Relaxed point defects in Na3BeZn2P3 (Cmcm)

Each is one defect in a periodic cell, named by the atoms that it adds and removes. Nearby atoms may have rearranged, and its site needn't be the most stable one. Unless it was free, the lattice is the bulk crystal's, which may come from another functional.

Zn in place of one P atom (Be6Na18P17Zn13, charge +1, atomic moments summing to 0.8 μB), loosely relaxed in r2SCAN:
54
Lattice="0 -6.7415 8.675 -5.8411 -3.3707 -8.675 5.8411 -3.3707 -8.675" pbc="T T T"
Na 0.03 -6.812 -12.962
Zn -1.943 -7.87 -10.854
P -1.833 -5.568 -10.875
Zn -3.881 -4.495 -10.85
Be -0.019 -4.483 -10.888
Be -0.023 -11.23 -10.82
P 0.011 -9.115 -10.818
Zn 1.956 -7.868 -10.831
P 1.827 -5.556 -10.844
Zn 3.897 -4.509 -10.831
Na -0.002 -6.732 -8.707
P 1.846 -7.955 -6.556
Zn 0.032 -11.133 -6.506
P -1.877 -7.888 -6.483
Zn -1.944 -5.583 -6.499
Zn 1.944 -5.6 -6.515
P -4.013 -4.578 -6.487
P 4.051 -4.581 -6.453
P 0.004 -4.369 -6.504
Be -0.061 -8.771 -6.358
Na -1.981 -10.08 -4.297
Na 1.968 -10.107 -4.285
Na -3.94 -6.753 -4.297
Na 3.946 -6.76 -4.299
Na 0.001 -6.673 -4.28
Na -1.875 -3.37 -4.291
Na 1.903 -3.365 -4.289
P 0.01 -9.107 -2.194
P -4.012 -8.923 -2.177
P 3.999 -8.947 -2.172
Zn -1.939 -7.871 -2.182
Zn 1.951 -7.862 -2.177
P -1.832 -5.567 -2.155
P 1.829 -5.548 -2.159
P 0.016 -2.368 -2.152
Be -0.016 -4.48 -2.149
Na 1.839 -10.127 -0.09
Na -3.852 -6.74 -0.078
Na -1.881 -10.114 -0.046
Na 0.003 -6.755 -0.024
Na 3.859 -6.695 -0.05
Na -1.895 -3.386 -0.029
Na 1.918 -3.372 -0.024
Na 0.024 -0.056 -0.033
Zn 3.757 -9.07 2.023
P 1.836 -7.894 2.149
Zn -3.748 -9.077 2.172
Be 0.038 -8.997 2.173
P -1.791 -7.936 2.168
Zn -1.937 -5.638 2.17
Zn 1.916 -5.6 2.176
P -0.026 -4.376 2.173
Be 0.035 -2.287 2.178
Na -0.004 -6.741 4.369

Zn in place of one P atom (Be6Na18P17Zn13, charge -3), relaxed in r2SCAN:
54
Lattice="0 -6.7415 8.675 -5.8411 -3.3707 -8.675 5.8411 -3.3707 -8.675" pbc="T T T"
Na -0.02 -6.742 -17.292
Na 0.016 -6.746 -13.029
P 1.807 -5.533 -10.986
P 0.001 -9.12 -10.938
Zn -1.949 -7.887 -10.865
P -1.844 -5.569 -10.856
Be -0.019 -4.477 -10.886
Zn 3.88 -4.502 -10.86
Be -0.034 -11.222 -10.838
Zn -3.898 -4.495 -10.846
Zn 1.961 -7.863 -10.703
Na -1.923 -10.107 -8.657
Na 1.899 -3.397 -8.666
Na 1.9 -10.08 -8.611
Na 3.902 -6.78 -8.559
Na 0.052 -6.735 -8.616
Na -1.871 -3.35 -8.619
Zn 1.769 -7.929 -6.673
Be -0.036 -9.058 -6.588
Zn 2.008 -5.649 -6.583
P -0.065 -11.156 -6.508
P -1.84 -7.959 -6.527
Zn -1.897 -5.631 -6.518
P -3.963 -4.549 -6.536
P 0.021 -4.337 -6.49
P 4.082 -4.524 -6.433
Na 1.896 -10.006 -4.504
Na 0.103 -6.778 -4.51
Na 3.859 -6.798 -4.494
Na -1.864 -10.083 -4.384
Na -3.911 -6.73 -4.356
Na 1.903 -3.454 -4.378
Na -1.912 -3.375 -4.373
Zn 1.955 -7.861 -2.305
P -1.824 -5.577 -2.273
Zn -1.935 -7.869 -2.189
Be -0.021 -4.49 -2.181
P 0.005 -9.117 -2.134
P -4.022 -8.917 -2.148
P 4.007 -8.947 -2.073
P 1.809 -5.538 -2.091
P 0.002 -2.373 -2.145
Na -0.036 -6.705 0.049
Na 1.916 -3.402 0.05
Zn -2.022 -5.571 2.112
Zn -3.887 -8.967 2.182
Be -0.017 -9.009 2.205
Zn 3.872 -9.002 2.189
P -1.796 -7.943 2.19
P 1.819 -7.913 2.201
Zn 1.946 -5.594 2.203
P 0.023 -4.386 2.202
Be 0.06 -2.267 2.194
Na -0.077 -6.672 4.277

One interstitial Zn atom (Be16Na48P48Zn33, charge +2), relaxed in r2SCAN:
145
Lattice="-11.6823 0 -8.675 -11.6823 0 8.675 0 13.4829 -8.675" pbc="T T T"
P -9.842 12.302 -15.16
Be -11.678 11.255 -15.147
P -13.515 12.299 -15.146
Na -11.682 6.736 -12.974
Na -13.586 10.15 -12.966
Na -9.781 10.144 -12.989
Na -15.612 13.452 -13.003
Na -7.762 13.461 -12.969
P -11.674 4.365 -10.819
Zn -13.627 5.627 -10.817
Zn -9.743 5.622 -10.815
P -13.516 7.936 -10.822
P -9.848 7.936 -10.831
Zn -15.574 8.993 -10.812
Be -11.69 9.002 -10.822
Zn -7.79 8.998 -10.818
P -11.685 11.12 -10.814
P -15.686 11.301 -10.815
P -7.671 11.292 -10.809
Be -17.522 12.342 -10.824
Zn -13.637 12.369 -10.817
Zn -9.733 12.359 -10.808
Be -5.84 12.357 -10.811
Na -13.597 10.134 -8.659
Na -11.683 0.003 -8.644
Na -9.853 3.337 -8.648
Na -13.598 3.381 -8.643
Na -15.646 6.731 -8.636
Na -11.732 6.761 -8.639
Na -8.175 6.957 -8.592
Na -17.521 10.1 -8.644
Na -9.812 10.151 -8.637
Na -5.84 10.189 -8.634
Na -19.443 13.435 -8.646
Na -15.602 13.433 -8.644
P -5.839 5.748 -6.89
Zn -7.812 4.47 -6.582
Be -5.841 7.905 -6.6
Zn -13.628 1.119 -6.491
Zn -9.739 1.121 -6.473
P -15.685 2.177 -6.481
P -7.675 2.171 -6.459
P -11.68 2.378 -6.488
Be -11.684 4.497 -6.474
P -13.52 5.558 -6.461
P -9.845 5.57 -6.479
Zn -21.416 7.875 -6.485
Zn -13.631 7.876 -6.487
P -19.358 8.928 -6.481
P -15.691 8.928 -6.478
P -7.681 8.927 -6.469
P -4.001 8.928 -6.468
P -11.696 9.136 -6.468
Zn -19.479 11.238 -6.481
Zn -15.566 11.238 -6.479
Zn -7.795 11.245 -6.474
Zn -3.885 11.246 -6.474
Be -11.686 11.256 -6.472
P -13.522 12.302 -6.482
P -9.848 12.297 -6.471
P -17.523 12.477 -6.465
P -5.84 12.482 -6.497
Zn -15.573 4.485 -6.445
Be -17.525 7.873 -6.433
Zn -9.767 7.9 -6.421
Zn -1.913 7.901 -6.416
P -17.523 5.746 -6.317
Na -17.523 3.204 -4.376
Na -19.57 6.816 -4.373
Na -15.478 6.818 -4.374
Na -11.681 0.006 -4.311
Na -13.529 3.334 -4.337
Na -5.841 3.29 -4.285
Na -9.767 3.379 -4.321
Na -11.681 6.756 -4.308
Na -7.806 6.768 -4.297
Na -3.876 6.769 -4.297
Na -13.568 10.143 -4.313
Na -9.778 10.15 -4.293
Na -5.841 10.093 -4.305
Na -17.524 10.195 -4.347
Na -15.602 13.462 -4.294
Na -7.752 13.455 -4.326
Be -17.522 5.616 -2.73
P -17.523 0.988 -2.166
P -7.679 4.56 -2.177
P -4.003 4.559 -2.176
Be -5.84 5.616 -2.169
P -5.841 7.735 -2.172
P -13.512 7.939 -2.158
P -9.846 7.936 -2.15
P -5.841 0.992 -2.144
P -13.522 1.203 -2.144
P -9.844 1.186 -2.139
Zn -19.472 2.24 -2.148
Zn -15.574 2.24 -2.148
Be -11.675 2.241 -2.145
Zn -7.793 2.244 -2.143
Zn -3.889 2.243 -2.141
P -11.689 4.365 -2.146
P -19.296 4.594 -2.096
P -15.745 4.595 -2.101
Zn -13.617 5.625 -2.147
Zn -9.738 5.627 -2.146
P -17.521 7.668 -2.115
Zn -15.572 9 -2.145
Be -11.67 9.004 -2.146
Zn -7.79 8.993 -2.138
P -11.678 11.121 -2.139
P -15.693 11.293 -2.135
P -7.678 11.301 -2.139
Zn -13.631 12.359 -2.136
Zn -9.728 12.371 -2.139
Zn -17.512 5.633 -0.547
Na -11.681 0.006 0.03
Na -7.757 0.014 0.021
Na -3.924 0.012 0.022
Na -13.51 3.337 0.026
Na -5.84 3.344 0.019
Na -9.766 3.382 0.032
Na -7.72 6.734 0.037
Na -11.631 6.76 0.035
Na -9.769 10.132 0.019
Na -13.553 10.157 0.034
Na -17.523 2.899 0.072
Na -15.177 6.965 0.086
Zn -15.55 4.468 2.095
Be -17.524 1.095 2.245
Zn -13.624 1.12 2.204
Zn -9.735 1.12 2.186
Be -5.842 1.114 2.178
P -15.69 2.17 2.22
P -7.679 2.178 2.193
P -11.682 2.378 2.19
Be -11.682 4.497 2.202
Zn -7.79 4.485 2.227
P -13.52 5.571 2.199
P -9.845 5.557 2.212
P -11.666 9.136 2.209
Na -9.829 3.332 4.339
Na -11.682 0.007 4.365
Na -13.598 3.377 4.357
P -13.518 1.187 6.537
P -9.841 1.203 6.533
Be -11.686 2.242 6.531

One interstitial Be atom (Be17Na48P48Zn32, charge +2), relaxed in r2SCAN:
145
Lattice="-11.6823 0 -8.675 -11.6823 0 8.675 0 13.4829 -8.675" pbc="T T T"
Be -11.68 11.254 -15.175
P -13.523 12.297 -15.172
P -9.835 12.292 -15.18
Na -13.591 10.133 -12.996
Na -9.795 10.137 -13.003
Na -15.608 13.461 -13.015
Na -7.754 13.464 -13.009
P -11.668 4.366 -10.845
Zn -13.622 5.617 -10.844
P -13.523 7.93 -10.837
P -9.856 7.934 -10.835
Zn -15.58 8.993 -10.839
Be -11.695 8.999 -10.838
Zn -7.772 8.982 -10.833
P -11.693 11.119 -10.837
P -15.688 11.301 -10.836
P -7.669 11.289 -10.838
Be -17.523 12.35 -10.837
Zn -13.64 12.38 -10.84
Zn -9.735 12.353 -10.842
Be -5.841 12.36 -10.841
Na -11.683 0.002 -8.673
Na -9.858 3.334 -8.675
Na -13.632 3.385 -8.653
Na -11.695 6.741 -8.676
Na -15.559 6.766 -8.675
Na -8.075 6.906 -8.672
Na -13.589 10.132 -8.678
Na -9.805 10.142 -8.67
Na -5.841 10.195 -8.671
Na -19.439 13.458 -8.66
Na -15.61 13.46 -8.663
Na -11.683 13.481 -8.673
Na -7.755 13.471 -8.679
Na -3.926 13.471 -8.679
Na -17.523 10.068 -8.646
P -5.841 5.733 -7.315
Zn -7.766 4.498 -6.706
Be -5.84 7.84 -6.743
Zn -13.635 1.125 -6.513
Zn -9.728 1.121 -6.492
P -15.698 2.192 -6.513
P -7.67 2.191 -6.491
P -11.68 2.372 -6.507
Be -11.685 4.491 -6.505
P -13.534 5.558 -6.492
P -9.833 5.553 -6.513
Zn -13.609 7.878 -6.51
Zn -9.753 7.879 -6.481
Zn -1.927 7.881 -6.481
P -19.349 8.892 -6.479
P -15.696 8.893 -6.482
P -7.666 8.902 -6.517
P -4.014 8.901 -6.517
P -11.682 9.133 -6.498
Zn -19.469 11.214 -6.506
Zn -15.576 11.214 -6.505
Zn -7.79 11.222 -6.501
Zn -3.89 11.221 -6.501
Be -11.682 11.254 -6.502
P -13.527 12.292 -6.506
P -9.839 12.296 -6.499
P -17.522 12.47 -6.487
P -5.84 12.471 -6.516
Zn -15.6 4.5 -6.297
Be -17.522 7.834 -6.25
P -17.523 5.729 -5.668
Na -9.738 3.383 -4.357
Na -5.839 10.082 -4.352
Na -11.681 0.003 -4.334
Na -17.524 3.062 -4.341
Na -13.506 3.332 -4.336
Na -5.843 3.271 -4.313
Na -11.667 6.741 -4.327
Na -0.016 6.738 -4.33
Na -7.809 6.766 -4.334
Na -3.875 6.765 -4.337
Na -19.756 6.904 -4.316
Na -15.29 6.905 -4.316
Na -13.562 10.139 -4.333
Na -9.772 10.135 -4.318
Na -17.522 10.19 -4.332
Na -15.609 13.465 -4.335
Na -11.682 13.476 -4.339
Na -7.757 13.461 -4.34
Be -17.522 5.643 -3.242
P -17.525 0.997 -2.163
P -5.841 0.995 -2.171
P -13.527 1.216 -2.166
P -9.844 1.181 -2.168
Be -11.672 2.244 -2.165
Zn -7.797 2.24 -2.174
Zn -3.884 2.239 -2.177
Zn -19.467 2.282 -2.159
Zn -15.581 2.28 -2.159
P -11.699 4.366 -2.166
P -19.241 4.636 -2.15
P -15.805 4.634 -2.151
P -7.679 4.557 -2.167
P -4.005 4.556 -2.171
Zn -21.397 5.607 -2.16
Zn -13.65 5.609 -2.157
Zn -9.746 5.616 -2.164
Be -5.842 5.611 -2.167
P -17.524 7.622 -2.153
P -5.842 7.728 -2.165
P -13.507 7.936 -2.16
P -9.841 7.93 -2.16
Zn -15.592 8.981 -2.157
Be -11.668 9 -2.162
Zn -7.785 8.995 -2.163
P -11.672 11.12 -2.164
P -15.696 11.287 -2.164
P -7.676 11.302 -2.161
Zn -13.631 12.354 -2.17
Zn -9.724 12.38 -2.164
Be -17.523 5.645 -1.057
Na -17.523 3.056 0.019
Na -13.509 3.332 0.005
Na -5.841 3.257 -0.028
Na -9.731 3.386 0.022
Na -11.67 6.747 0.002
Na -7.806 6.768 -0.001
Na -15.289 6.907 0.003
Na -13.558 10.144 0.003
Na -9.774 10.134 -0.005
Zn -15.597 4.499 1.968
Be -17.523 1.103 2.19
Zn -13.635 1.121 2.185
Zn -9.728 1.124 2.16
Be -5.841 1.102 2.158
P -15.693 2.192 2.181
P -7.665 2.193 2.162
P -11.683 2.372 2.167
Be -11.678 4.491 2.168
P -13.529 5.553 2.162
P -9.83 5.559 2.181
Zn -9.754 7.879 2.165
P -11.68 9.133 2.177
Zn -7.763 4.502 2.375
Na -9.856 3.333 4.336
Na -13.626 3.384 4.314
P -13.518 1.181 6.502
P -9.838 1.215 6.507
Be -11.691 2.244 6.505

One Na vacancy (Be16Na47P48Zn32, charge -1), relaxed in r2SCAN:
143
Lattice="-11.6823 0 -8.675 -11.6823 0 8.675 0 13.4829 -8.675" pbc="T T T"
Be -11.688 11.235 -15.156
P -13.525 12.293 -15.181
P -9.867 12.278 -15.107
Na -11.68 6.745 -13.011
Na -13.594 10.123 -13.002
Na -9.766 10.128 -13.012
Na -15.614 13.477 -13.016
Na -7.751 13.482 -13.014
P -11.686 4.373 -10.85
P -13.522 7.936 -10.839
P -9.843 7.925 -10.847
Zn -15.581 8.997 -10.831
Be -11.68 8.985 -10.839
Zn -7.786 8.987 -10.84
P -11.687 11.105 -10.829
P -15.69 11.307 -10.827
P -7.675 11.302 -10.826
Be -17.542 12.37 -10.839
Zn -13.634 12.366 -10.829
Zn -9.737 12.359 -10.838
Be -5.835 12.356 -10.836
Na -9.749 3.316 -8.688
Na -13.583 3.365 -8.678
Na -11.681 6.731 -8.678
Na -7.746 6.719 -8.673
Na -15.616 6.754 -8.671
Na -13.595 10.122 -8.665
Na -9.774 10.104 -8.675
Na -5.839 10.109 -8.675
Na -17.559 10.183 -8.678
Na -15.71 13.481 -8.675
Na -3.927 13.481 -8.676
Zn -13.615 1.123 -6.52
Zn -9.689 1.089 -6.54
P -15.678 2.181 -6.516
P -11.659 2.364 -6.533
Zn -15.577 4.495 -6.502
Be -11.678 4.485 -6.518
Zn -7.788 4.491 -6.488
P -13.516 5.549 -6.505
P -9.846 5.55 -6.511
P -5.838 5.749 -6.503
P -17.523 5.754 -6.503
Zn -21.406 7.873 -6.506
Be -17.53 7.88 -6.514
Zn -13.631 7.862 -6.5
Zn -9.735 7.861 -6.501
Be -5.84 7.866 -6.508
Zn -1.947 7.86 -6.501
P -19.36 8.949 -6.528
P -15.684 8.922 -6.506
P -7.677 8.92 -6.518
P -4.003 8.92 -6.505
P -11.681 9.116 -6.499
Zn -15.573 11.235 -6.484
Be -11.68 11.238 -6.508
Zn -7.788 11.233 -6.507
Zn -3.895 11.232 -6.509
Zn -19.471 11.289 -6.537
P -13.514 12.29 -6.503
P -9.845 12.293 -6.522
P -5.839 12.489 -6.519
P -7.674 2.194 -6.428
P -17.505 12.485 -6.44
Na -9.767 3.35 -4.356
Na -11.681 0.008 -4.337
Na -17.535 3.342 -4.322
Na -13.58 3.359 -4.347
Na -5.84 3.372 -4.339
Na -19.43 6.743 -4.336
Na -15.622 6.742 -4.336
Na -11.68 6.741 -4.337
Na -7.748 6.741 -4.336
Na -3.937 6.744 -4.337
Na -17.533 10.14 -4.348
Na -13.581 10.121 -4.327
Na -9.768 10.135 -4.319
Na -5.841 10.121 -4.332
Na -11.683 13.473 -4.338
P -17.51 0.999 -2.228
P -5.842 0.995 -2.154
P -13.511 1.194 -2.172
P -9.844 1.189 -2.152
Zn -15.573 2.245 -2.188
Be -11.677 2.247 -2.166
Zn -7.788 2.252 -2.167
Zn -3.895 2.25 -2.16
P -11.684 4.368 -2.174
P -15.684 4.558 -2.167
P -7.676 4.565 -2.154
P -4.004 4.561 -2.166
Zn -21.407 5.61 -2.167
Be -17.528 5.602 -2.159
Zn -13.632 5.622 -2.175
Zn -9.736 5.621 -2.169
Be -5.838 5.619 -2.163
Zn -1.948 5.623 -2.174
P -17.525 7.728 -2.168
P -5.842 7.736 -2.169
P -13.515 7.937 -2.168
P -9.846 7.929 -2.164
Zn -15.578 8.988 -2.168
Be -11.676 8.997 -2.156
Zn -7.79 8.993 -2.189
P -15.678 11.3 -2.157
P -7.674 11.291 -2.244
Zn -13.615 12.36 -2.157
Zn -19.474 2.195 -2.133
P -19.359 4.536 -2.145
P -11.661 11.118 -2.142
Zn -9.69 12.392 -2.132
Na -23.315 0 0.001
Na -11.686 0.001 0.001
Na -7.751 0.004 0.002
Na -17.557 3.299 0.006
Na -13.595 3.359 -0.007
Na -9.776 3.375 0.001
Na -5.839 3.377 0.003
Na -15.617 6.73 -0.003
Na -11.682 6.755 0.005
Na -7.748 6.76 0.002
Na -13.579 10.122 0.006
Na -9.736 10.161 0.007
Be -17.544 1.113 2.168
Zn -13.634 1.117 2.156
Zn -9.737 1.124 2.168
Be -5.837 1.128 2.163
P -15.691 2.173 2.155
P -7.676 2.184 2.157
P -11.684 2.379 2.156
Zn -15.581 4.484 2.16
Be -11.683 4.499 2.166
Zn -7.788 4.498 2.168
P -13.523 5.549 2.167
P -9.845 5.558 2.173
P -11.682 9.111 2.176
Na -15.611 0.009 4.345
Na -7.749 0.006 4.342
Na -13.595 3.357 4.329
Na -9.771 3.362 4.338
P -9.868 1.201 6.431
P -13.524 1.192 6.508
Be -11.687 2.249 6.481
